Relaxed structures from a DFT study of interstitial N at the metastable form of the coincidence interface of C54 TiSi2(001) with N-terminated TiN(111)

They can include metastable forms and reference structures, such as a clean host or a free molecule. Learned potentials proposed many of the starting structures, and made any amorphous part.

A periodic cell (N77Si80Ti97), relaxed in r2SCAN with the first 59 atoms held:
254
Lattice="11.873 4.1324 0 2.3153 12.3972 0 0.2345 0.0124 21.0248" pbc="T T T"
Ti 6.356 7.856 17.347
Ti 3.435 8.077 17.347
Ti 5.11 10.427 17.323
Ti 6.681 12.847 17.29
Ti 1.513 0.639 17.364
Ti 5.979 2.877 17.383
Ti 3.102 3.053 17.412
Ti 10.534 5.026 17.408
Ti 7.616 5.262 17.356
Ti 4.733 5.464 17.391
Ti 12.098 7.407 17.391
Ti 9.21 7.651 17.359
Ti 10.799 10.035 17.421
Ti 7.928 10.238 17.39
Ti 2.23 10.663 17.45
Ti 9.538 12.677 17.424
Ti 11.206 15.053 17.409
Ti 1.791 5.681 17.458
Ti 12.423 12.433 17.457
N 4.486 2.087 18.432
N 7.726 6.929 18.438
N 1.609 2.26 18.488
N 6.113 4.529 18.548
N 10.602 6.675 18.456
N 1.984 7.333 18.47
N 6.452 9.472 18.51
N 5.291 12.108 18.544
N 3.703 9.65 18.623
N 10.833 11.763 18.592
N 7.948 11.984 18.611
N 9.711 14.342 18.601
N 14.264 16.41 18.648
N 9.004 4.4 18.669
N 12.093 9.033 18.698
N 9.258 9.31 18.657
N 12.606 14.183 18.709
N 4.814 7.095 19.03
N 3.217 4.712 19.062
Si 6.618 12.36 19.894
Si 4.128 8.533 19.989
Ti 9.077 11.016 20.009
Ti 4.155 11.219 19.973
Si 8.97 5.514 20.142
Si 1.839 1.852 20.22
Ti 4.311 2.91 20.194
Si 4.253 5.746 20.193
Ti 6.744 7.011 20.166
Ti 11.431 7.12 20.215
Si 9.136 8.355 20.225
Si 6.536 9.832 20.239
Si 9.004 14.188 20.235
Ti 11.276 15.274 20.156
Si 6.627 4.293 20.251
Si 11.645 4.557 20.297
Si 11.561 9.672 20.328
Si 11.361 12.067 20.288
Si 13.204 13.62 20.29
Si 1.997 4.238 20.426
Ti 1.834 7.019 20.368
Ti 2.796 9.068 1.208
Si 7.555 11.802 1.224
Ti 5.246 13.246 1.191
Ti 9.94 13.197 1.246
Ti 9.984 4.949 1.295
Ti 5.232 4.992 1.294
Si 5.197 7.712 1.303
Ti 7.586 9.07 1.256
Si 5.214 10.574 1.279
Si 2.769 11.777 1.294
Si 5.274 2.243 1.384
Si 0.549 2.267 1.425
Si 7.563 3.543 1.363
Si 2.89 3.586 1.404
Si 2.921 6.339 1.373
Si 7.681 6.369 1.373
Si 9.949 7.656 1.407
Si 9.975 10.434 1.353
Si 12.347 14.675 1.35
Ti 12.4 9.09 1.458
Si 12.282 11.764 1.513
Si 2.899 2.175 3.445
Si 5.282 6.382 3.447
Si 2.796 7.728 3.449
Ti 5.209 9.113 3.401
Si 2.875 10.485 3.447
Si 7.619 10.498 3.413
Si 5.158 11.845 3.389
Ti 7.577 13.201 3.437
Ti 0.487 0.808 3.469
Si 5.221 3.575 3.454
Si 9.956 3.571 3.508
Ti 7.621 4.949 3.498
Ti 2.849 4.974 3.499
Si 10.022 6.34 3.503
Si 7.598 7.693 3.467
Si 12.31 7.679 3.531
Ti 9.98 9.085 3.513
Si 9.917 11.817 3.458
Ti 12.325 13.247 3.505
Si 9.997 14.598 3.457
Si 12.378 10.487 3.568
Si 6.445 8.435 5.531
Si 3.982 9.737 5.549
Si 4.068 12.563 5.548
Si 4.09 1.534 5.567
Ti 1.707 2.946 5.575
Ti 6.449 2.916 5.58
Si 4.113 4.316 5.566
Si 8.851 4.258 5.634
Si 6.368 5.603 5.623
Ti 4.039 7.06 5.578
Si 8.736 9.812 5.587
Ti 6.379 11.216 5.567
Ti 11.127 11.165 5.645
Si 8.808 12.6 5.637
Si 1.637 5.626 5.653
Si 11.165 5.623 5.663
Ti 8.805 7.012 5.657
Si 1.701 8.426 5.651
Si 11.175 8.438 5.693
Si 11.085 13.86 5.66
Ti 13.528 15.274 5.65
Si 1.565 1.55 7.567
Si 3.929 5.628 7.63
Si 6.371 9.742 7.598
Ti 4.063 11.117 7.63
Ti 4.026 2.936 7.697
Ti 6.36 7.04 7.684
Si 8.5 8.481 7.68
Si 11.325 4.245 7.832
Si 6.495 4.305 7.846
Si 8.826 5.509 7.831
Ti 1.672 6.979 7.78
Ti 11.163 7.042 7.825
Si 4.107 8.372 7.82
Si 11.356 9.771 7.796
Ti 8.677 11.141 7.792
Si 11.088 12.528 7.82
Si 8.706 13.918 7.78
Si 13.366 13.852 7.85
Ti 11.104 15.265 7.806
Si 1.656 4.269 7.911
Si 6.407 12.531 7.911
N 3.005 1.468 8.71
Si 7.99 6.903 9.54
Si 9.691 9.308 9.46
Si 3.195 9.738 9.519
Si 5.819 10.938 9.711
Si 5.642 8.064 9.823
Ti 4.941 5.413 9.895
Ti 3.782 12.819 9.85
Ti 6.042 2.847 10.042
Ti 10.409 5.04 10.048
Si 9.444 11.856 10.031
Ti 12.44 12.512 10.034
Si 3.209 3.034 10.062
Si 1.781 5.762 10.112
Si 12.081 7.428 10.153
Si 11.193 15.072 10.286
N 6.23 9.486 10.78
N 1.668 2.432 10.91
N 3.162 4.74 10.94
N 4.438 2.212 11.127
N 4.891 7.11 11.111
N 12.351 9.005 11.058
N 10.869 11.75 11.108
N 5.211 12.031 11.079
N 11.856 4.129 11.159
N 9.005 4.222 11.233
N 6.116 4.488 11.178
N 10.756 6.712 11.194
N 7.79 6.914 11.236
N 1.882 7.246 11.167
N 9.41 9.28 11.188
N 3.473 9.675 11.228
N 8.174 11.92 11.237
N 12.45 14.133 11.223
N 9.758 14.36 11.189
Ti 3.057 1.345 12.347
Ti 7.879 8.595 12.323
Ti 6.606 11.202 12.32
Ti 3.648 11.385 12.338
Ti 8.17 13.59 12.349
Ti 7.485 3.651 12.441
Ti 9.163 5.971 12.386
Ti 6.255 6.147 12.377
Ti 3.317 6.442 12.366
Ti 10.724 8.342 12.412
Ti 4.914 8.785 12.379
Ti 2.018 8.979 12.385
Ti 12.249 10.746 12.425
Ti 12.765 15.736 12.443
Ti 4.606 3.83 12.473
Ti 1.766 4.023 12.497
Ti 12.027 5.721 12.479
Ti 9.484 10.946 12.468
Ti 10.99 13.372 12.499
N 1.531 0.653 13.622
N 5.994 2.86 13.642
N 3.114 3.046 13.641
N 4.723 5.485 13.633
N 1.84 5.681 13.648
N 9.224 7.645 13.621
N 6.343 7.857 13.587
N 3.434 8.055 13.627
N 7.939 10.229 13.609
N 5.073 10.439 13.583
N 6.696 12.844 13.604
N 10.528 5.027 13.656
N 7.642 5.263 13.664
N 12.131 7.425 13.654
N 10.834 10.008 13.693
N 2.204 10.641 13.663
N 12.419 12.396 13.668
N 9.55 12.641 13.687
N 11.201 15.038 13.698
Ti 7.713 6.915 14.845
Ti 8.065 11.9 14.836
Ti 5.177 12.096 14.82
Ti 4.484 2.155 14.864
Ti 1.629 2.348 14.889
Ti 9.024 4.301 14.899
Ti 6.111 4.525 14.926
Ti 3.243 4.74 14.91
Ti 10.634 6.701 14.898
Ti 4.846 7.103 14.856
Ti 1.957 7.302 14.925
Ti 12.222 9.081 14.909
Ti 9.333 9.311 14.876
Ti 6.455 9.505 14.867
Ti 3.576 9.715 14.869
Ti 12.581 14.062 14.93
Ti 9.688 14.316 14.918
Ti 14.202 16.458 14.92
Ti 10.956 11.686 14.966
N 2.995 1.4 16.099
N 7.51 3.58 16.143
N 12.009 5.737 16.134
N 9.125 5.973 16.134
N 6.212 6.182 16.133
N 10.722 8.383 16.145
N 7.825 8.576 16.103
N 4.96 8.766 16.088
N 6.575 11.169 16.068
N 3.709 11.37 16.137
N 8.184 13.593 16.106
N 4.601 3.806 16.15
N 1.736 4.017 16.158
N 3.336 6.388 16.169
N 2.071 8.992 16.165
N 12.328 10.747 16.197
N 9.425 10.983 16.17
N 11.059 13.375 16.177
N 12.713 15.738 16.17

A periodic cell (N77Si80Ti97), relaxed in r2SCAN with the first 59 atoms held:
254
Lattice="11.873 4.1324 0 2.3153 12.3972 0 0.2345 0.0124 21.0248" pbc="T T T"
Ti 6.356 7.856 17.347
Ti 3.435 8.077 17.347
Ti 5.11 10.427 17.323
Ti 6.681 12.847 17.29
Ti 1.513 0.639 17.364
Ti 5.979 2.877 17.383
Ti 3.102 3.053 17.412
Ti 10.534 5.026 17.408
Ti 7.616 5.262 17.356
Ti 4.733 5.464 17.391
Ti 12.098 7.407 17.391
Ti 9.21 7.651 17.359
Ti 10.799 10.035 17.421
Ti 7.928 10.238 17.39
Ti 2.23 10.663 17.45
Ti 9.538 12.677 17.424
Ti 11.206 15.053 17.409
Ti 1.791 5.681 17.458
Ti 12.423 12.433 17.457
N 4.486 2.087 18.432
N 7.726 6.929 18.438
N 1.609 2.26 18.488
N 6.113 4.529 18.548
N 10.602 6.675 18.456
N 1.984 7.333 18.47
N 6.452 9.472 18.51
N 5.291 12.108 18.544
N 3.703 9.65 18.623
N 10.833 11.763 18.592
N 7.948 11.984 18.611
N 9.711 14.342 18.601
N 14.264 16.41 18.648
N 9.004 4.4 18.669
N 12.093 9.033 18.698
N 9.258 9.31 18.657
N 12.606 14.183 18.709
N 4.814 7.095 19.03
N 3.217 4.712 19.062
Si 6.618 12.36 19.894
Si 4.128 8.533 19.989
Ti 9.077 11.016 20.009
Ti 4.155 11.219 19.973
Si 8.97 5.514 20.142
Si 1.839 1.852 20.22
Ti 4.311 2.91 20.194
Si 4.253 5.746 20.193
Ti 6.744 7.011 20.166
Ti 11.431 7.12 20.215
Si 9.136 8.355 20.225
Si 6.536 9.832 20.239
Si 9.004 14.188 20.235
Ti 11.276 15.274 20.156
Si 6.627 4.293 20.251
Si 11.645 4.557 20.297
Si 11.561 9.672 20.328
Si 11.361 12.067 20.288
Si 13.204 13.62 20.29
Si 1.997 4.238 20.426
Ti 1.834 7.019 20.368
Ti 2.792 9.062 1.207
Ti 7.585 9.055 1.236
Si 7.556 11.799 1.196
Ti 5.247 13.248 1.173
Ti 9.94 13.194 1.242
Ti 9.985 4.944 1.295
Ti 5.23 4.99 1.295
Si 5.195 7.702 1.303
Si 9.974 10.43 1.341
Si 5.201 10.567 1.262
Si 2.766 11.773 1.286
Si 12.34 14.669 1.35
Si 5.272 2.25 1.378
Si 0.55 2.267 1.423
Si 7.561 3.541 1.363
Si 2.892 3.592 1.403
Si 2.917 6.336 1.377
Si 7.683 6.353 1.365
Si 9.947 7.641 1.401
Ti 12.397 9.082 1.464
Si 12.284 11.757 1.513
Si 5.142 11.859 3.345
Si 2.873 2.186 3.426
Si 7.614 7.685 3.447
Ti 5.216 9.116 3.382
Si 2.86 10.476 3.437
Si 7.648 10.477 3.35
Si 9.928 11.813 3.448
Ti 7.581 13.188 3.401
Ti 0.475 0.801 3.458
Si 5.217 3.572 3.455
Si 9.954 3.564 3.507
Ti 7.62 4.942 3.498
Ti 2.856 4.973 3.503
Si 10.032 6.333 3.504
Si 5.283 6.378 3.459
Si 2.803 7.722 3.456
Si 12.324 7.661 3.546
Ti 10.007 9.075 3.492
Ti 12.325 13.238 3.503
Si 9.998 14.593 3.451
Si 12.392 10.482 3.575
Ti 6.382 11.183 5.426
Si 4.076 1.55 5.49
Si 6.462 8.409 5.489
Si 3.983 9.748 5.527
Si 8.722 9.793 5.524
Si 4.064 12.559 5.53
Ti 1.723 2.898 5.628
Ti 6.445 2.911 5.572
Si 4.113 4.301 5.585
Si 8.855 4.254 5.631
Si 6.383 5.606 5.63
Ti 4.041 7.061 5.6
Ti 11.116 11.163 5.645
Si 8.782 12.595 5.612
Ti 13.536 15.282 5.644
Si 1.65 5.602 5.672
Si 11.197 5.619 5.678
Ti 8.803 7.013 5.653
Si 1.698 8.427 5.653
Si 11.182 8.425 5.683
Si 11.09 13.865 5.656
Si 6.389 9.862 7.549
Si 1.802 1.45 7.65
Si 3.941 5.593 7.646
Si 8.498 8.501 7.643
Ti 4.046 11.131 7.633
Si 6.436 12.586 7.594
Ti 4.062 2.892 7.702
Ti 6.367 7.071 7.689
Si 11.338 4.267 7.824
Si 8.814 5.501 7.822
Ti 1.69 6.987 7.778
Ti 11.148 7.057 7.826
Si 4.148 8.421 7.806
Si 11.382 9.765 7.777
Ti 8.764 11.107 7.76
Si 11.123 12.541 7.813
Si 13.368 13.882 7.837
Si 8.723 13.963 7.764
Ti 11.105 15.264 7.807
Si 1.659 4.213 7.925
Si 6.465 4.279 7.854
N 7.022 11.332 8.817
Si 8.031 6.926 9.535
Si 9.721 9.255 9.453
Si 3.17 9.691 9.515
Si 5.634 8.066 9.828
Si 5.67 10.942 9.822
Ti 4.966 5.426 9.903
Ti 3.705 12.837 9.881
Ti 10.383 5.046 10.034
Si 9.432 11.82 10.034
Ti 12.451 12.519 10.033
Ti 6.025 2.828 10.06
Si 3.19 3.085 10.073
Si 1.77 5.764 10.103
Si 12.083 7.424 10.157
Si 11.185 15.07 10.291
N 6.182 9.491 10.778
N 1.659 2.419 10.926
N 3.164 4.743 10.914
N 4.888 7.109 11.115
N 12.352 9.002 11.062
N 10.872 11.752 11.105
N 5.194 12.073 11.104
N 4.428 2.213 11.152
N 11.826 4.122 11.168
N 8.995 4.222 11.238
N 6.116 4.485 11.185
N 10.749 6.714 11.196
N 7.788 6.923 11.231
N 1.883 7.244 11.171
N 9.408 9.282 11.184
N 3.467 9.69 11.229
N 12.446 14.135 11.226
N 9.756 14.363 11.2
N 8.185 11.925 11.261
Ti 7.886 8.594 12.333
Ti 3.056 1.362 12.362
Ti 7.48 3.65 12.449
Ti 9.16 5.972 12.386
Ti 6.26 6.15 12.381
Ti 3.316 6.442 12.364
Ti 10.722 8.344 12.412
Ti 4.907 8.786 12.38
Ti 2.015 8.98 12.387
Ti 12.249 10.749 12.425
Ti 6.616 11.21 12.355
Ti 3.64 11.39 12.358
Ti 8.172 13.589 12.359
Ti 12.757 15.742 12.445
Ti 4.61 3.828 12.48
Ti 1.757 4.024 12.508
Ti 12.024 5.723 12.478
Ti 9.487 10.946 12.474
Ti 10.989 13.371 12.499
N 1.525 0.657 13.63
N 3.112 3.051 13.649
N 4.722 5.486 13.635
N 1.839 5.68 13.649
N 9.222 7.647 13.622
N 6.34 7.859 13.588
N 3.431 8.055 13.628
N 7.94 10.229 13.617
N 5.07 10.441 13.584
N 6.694 12.849 13.615
N 5.993 2.862 13.651
N 10.521 5.03 13.66
N 7.64 5.265 13.667
N 12.128 7.428 13.657
N 10.835 10.008 13.695
N 2.198 10.643 13.666
N 12.419 12.397 13.669
N 9.553 12.642 13.694
N 11.199 15.037 13.702
Ti 7.711 6.916 14.849
Ti 8.065 11.902 14.839
Ti 5.171 12.097 14.829
Ti 4.483 2.154 14.867
Ti 1.625 2.349 14.894
Ti 9.019 4.303 14.901
Ti 6.11 4.528 14.93
Ti 3.24 4.741 14.914
Ti 10.631 6.703 14.898
Ti 4.845 7.103 14.857
Ti 1.957 7.301 14.924
Ti 12.222 9.084 14.915
Ti 9.331 9.314 14.878
Ti 6.45 9.506 14.867
Ti 3.575 9.716 14.872
Ti 12.58 14.061 14.934
Ti 9.688 14.318 14.925
Ti 14.194 16.461 14.925
Ti 10.959 11.686 14.971
N 2.993 1.402 16.102
N 7.509 3.581 16.145
N 12.007 5.738 16.136
N 9.126 5.974 16.135
N 6.211 6.184 16.135
N 10.72 8.384 16.146
N 7.824 8.577 16.104
N 4.959 8.766 16.09
N 6.575 11.17 16.069
N 3.706 11.369 16.14
N 8.183 13.593 16.109
N 4.6 3.807 16.152
N 1.736 4.017 16.161
N 3.336 6.388 16.171
N 2.071 8.992 16.166
N 12.329 10.748 16.2
N 9.425 10.984 16.172
N 11.058 13.375 16.179
N 12.71 15.738 16.172

A periodic cell (N77Si80Ti97), relaxed in r2SCAN with the first 59 atoms held:
254
Lattice="11.873 4.1324 0 2.3153 12.3972 0 0.2345 0.0124 21.0248" pbc="T T T"
Ti 6.356 7.856 17.347
Ti 3.435 8.077 17.347
Ti 5.11 10.427 17.323
Ti 6.681 12.847 17.29
Ti 1.513 0.639 17.364
Ti 5.979 2.877 17.383
Ti 3.102 3.053 17.412
Ti 10.534 5.026 17.408
Ti 7.616 5.262 17.356
Ti 4.733 5.464 17.391
Ti 12.098 7.407 17.391
Ti 9.21 7.651 17.359
Ti 10.799 10.035 17.421
Ti 7.928 10.238 17.39
Ti 2.23 10.663 17.45
Ti 9.538 12.677 17.424
Ti 11.206 15.053 17.409
Ti 1.791 5.681 17.458
Ti 12.423 12.433 17.457
N 4.486 2.087 18.432
N 7.726 6.929 18.438
N 1.609 2.26 18.488
N 6.113 4.529 18.548
N 10.602 6.675 18.456
N 1.984 7.333 18.47
N 6.452 9.472 18.51
N 5.291 12.108 18.544
N 3.703 9.65 18.623
N 10.833 11.763 18.592
N 7.948 11.984 18.611
N 9.711 14.342 18.601
N 14.264 16.41 18.648
N 9.004 4.4 18.669
N 12.093 9.033 18.698
N 9.258 9.31 18.657
N 12.606 14.183 18.709
N 4.814 7.095 19.03
N 3.217 4.712 19.062
Si 6.618 12.36 19.894
Si 4.128 8.533 19.989
Ti 9.077 11.016 20.009
Ti 4.155 11.219 19.973
Si 8.97 5.514 20.142
Si 1.839 1.852 20.22
Ti 4.311 2.91 20.194
Si 4.253 5.746 20.193
Ti 6.744 7.011 20.166
Ti 11.431 7.12 20.215
Si 9.136 8.355 20.225
Si 6.536 9.832 20.239
Si 9.004 14.188 20.235
Ti 11.276 15.274 20.156
Si 6.627 4.293 20.251
Si 11.645 4.557 20.297
Si 11.561 9.672 20.328
Si 11.361 12.067 20.288
Si 13.204 13.62 20.29
Si 1.997 4.238 20.426
Ti 1.834 7.019 20.368
Ti 2.786 9.046 1.208
Ti 7.577 9.043 1.245
Si 7.546 11.785 1.207
Ti 5.237 13.23 1.183
Ti 9.928 13.181 1.246
Ti 9.974 4.926 1.296
Ti 5.222 4.971 1.301
Si 5.189 7.689 1.308
Si 9.966 10.407 1.335
Si 5.198 10.551 1.275
Si 2.756 11.755 1.288
Si 0.543 2.248 1.423
Si 5.263 2.235 1.38
Si 7.551 3.53 1.363
Si 2.881 3.569 1.404
Si 2.909 6.317 1.377
Si 7.672 6.345 1.371
Si 9.939 7.626 1.4
Si 12.334 14.653 1.355
Ti 12.387 9.068 1.457
Si 12.275 11.744 1.511
Si 2.878 2.162 3.446
Ti 5.2 9.093 3.4
Si 2.853 10.454 3.447
Si 7.612 10.467 3.376
Si 5.13 11.827 3.372
Si 9.912 11.791 3.426
Ti 7.555 13.178 3.41
Ti 0.465 0.778 3.458
Si 5.202 3.543 3.47
Si 9.934 3.54 3.512
Ti 2.849 4.95 3.504
Ti 7.61 4.926 3.499
Si 10.017 6.313 3.503
Si 5.266 6.357 3.461
Si 12.312 7.645 3.533
Si 2.788 7.699 3.454
Si 7.585 7.665 3.46
Ti 9.984 9.056 3.49
Ti 12.305 13.219 3.51
Si 9.974 14.579 3.459
Si 12.385 10.459 3.565
Si 6.417 8.387 5.531
Si 8.708 9.739 5.526
Ti 6.361 11.142 5.503
Si 4.036 12.536 5.539
Si 8.764 12.533 5.539
Si 4.028 1.472 5.568
Ti 1.692 2.884 5.614
Ti 6.427 2.853 5.609
Si 8.837 4.233 5.64
Si 4.087 4.263 5.598
Si 6.359 5.559 5.628
Ti 4.014 7.026 5.602
Si 3.969 9.714 5.552
Ti 11.101 11.116 5.608
Si 1.631 5.575 5.666
Si 11.176 5.582 5.667
Ti 8.786 6.974 5.658
Si 1.684 8.395 5.652
Si 11.162 8.383 5.667
Si 11.068 13.856 5.659
Ti 13.511 15.245 5.659
Si 1.761 1.471 7.627
Si 6.381 9.741 7.586
Ti 4.078 11.112 7.644
Ti 4.03 2.886 7.729
Si 3.909 5.574 7.659
Ti 6.353 7.006 7.688
Si 8.521 8.453 7.678
Ti 8.723 11.08 7.666
Si 11.261 12.472 7.716
Si 8.451 13.85 7.713
Si 11.346 4.238 7.827
Si 8.821 5.492 7.831
Ti 1.635 6.945 7.774
Ti 11.163 6.999 7.805
Si 4.098 8.357 7.827
Si 11.312 9.716 7.752
Si 6.385 12.475 7.764
Ti 11.115 15.252 7.803
Si 1.632 4.21 7.915
Si 6.458 4.246 7.864
Si 13.406 13.871 7.874
N 9.661 12.832 8.635
Si 8.002 6.907 9.54
Si 9.644 9.389 9.461
Si 3.217 9.742 9.537
Si 5.779 10.973 9.696
Si 5.636 8.084 9.816
Ti 4.974 5.445 9.903
Ti 3.73 12.842 9.867
Ti 10.404 5.06 10.032
Si 9.444 11.801 10.046
Ti 6.029 2.862 10.088
Si 3.188 3.091 10.085
Si 1.779 5.767 10.105
Si 12.088 7.426 10.148
Ti 12.525 12.508 10.056
Si 11.204 15.096 10.304
N 6.219 9.511 10.758
N 1.659 2.425 10.93
N 3.163 4.754 10.913
N 4.898 7.126 11.117
N 12.353 9.006 11.055
N 10.891 11.758 11.065
N 5.211 12.065 11.062
N 4.432 2.229 11.153
N 11.844 4.13 11.157
N 9.009 4.238 11.236
N 6.12 4.5 11.194
N 10.752 6.725 11.19
N 7.792 6.924 11.236
N 1.9 7.253 11.181
N 9.408 9.296 11.189
N 3.479 9.691 11.246
N 8.171 11.944 11.191
N 12.459 14.143 11.227
N 9.765 14.393 11.208
Ti 3.059 1.357 12.347
Ti 7.88 8.602 12.325
Ti 6.612 11.212 12.306
Ti 3.658 11.397 12.348
Ti 9.167 5.981 12.385
Ti 6.261 6.158 12.389
Ti 3.323 6.453 12.37
Ti 10.721 8.351 12.406
Ti 4.922 8.799 12.378
Ti 2.025 8.99 12.406
Ti 12.242 10.755 12.422
Ti 8.177 13.599 12.351
Ti 12.773 15.752 12.445
Ti 7.493 3.656 12.462
Ti 4.616 3.834 12.486
Ti 1.755 4.033 12.509
Ti 12.033 5.732 12.472
Ti 9.488 10.956 12.48
Ti 10.995 13.374 12.482
N 1.531 0.664 13.625
N 5.995 2.867 13.65
N 3.113 3.055 13.644
N 4.725 5.492 13.639
N 1.843 5.686 13.649
N 9.225 7.655 13.621
N 6.345 7.866 13.591
N 3.441 8.062 13.632
N 7.939 10.24 13.603
N 5.077 10.451 13.581
N 6.697 12.851 13.602
N 10.527 5.036 13.659
N 7.645 5.274 13.67
N 12.13 7.434 13.655
N 10.834 10.014 13.691
N 2.207 10.652 13.667
N 12.421 12.402 13.67
N 9.554 12.648 13.684
N 11.206 15.041 13.699
Ti 7.717 6.922 14.848
Ti 8.064 11.907 14.834
Ti 5.177 12.103 14.822
Ti 4.485 2.16 14.867
Ti 1.629 2.353 14.892
Ti 9.023 4.31 14.903
Ti 6.114 4.532 14.932
Ti 3.245 4.745 14.915
Ti 10.636 6.708 14.895
Ti 4.848 7.109 14.859
Ti 1.958 7.304 14.927
Ti 12.22 9.091 14.909
Ti 9.333 9.322 14.874
Ti 6.456 9.514 14.863
Ti 3.577 9.721 14.872
Ti 12.58 14.067 14.933
Ti 9.689 14.318 14.916
Ti 14.2 16.465 14.922
Ti 10.958 11.693 14.966
N 2.995 1.403 16.1
N 7.512 3.581 16.145
N 12.008 5.741 16.135
N 9.128 5.977 16.135
N 6.214 6.186 16.135
N 10.72 8.387 16.145
N 7.826 8.581 16.104
N 4.962 8.771 16.089
N 6.576 11.173 16.067
N 3.709 11.373 16.138
N 8.184 13.595 16.107
N 4.601 3.809 16.153
N 1.735 4.021 16.159
N 3.338 6.391 16.17
N 2.072 8.994 16.165
N 12.327 10.752 16.198
N 9.425 10.988 16.169
N 11.059 13.378 16.179
N 12.713 15.741 16.171
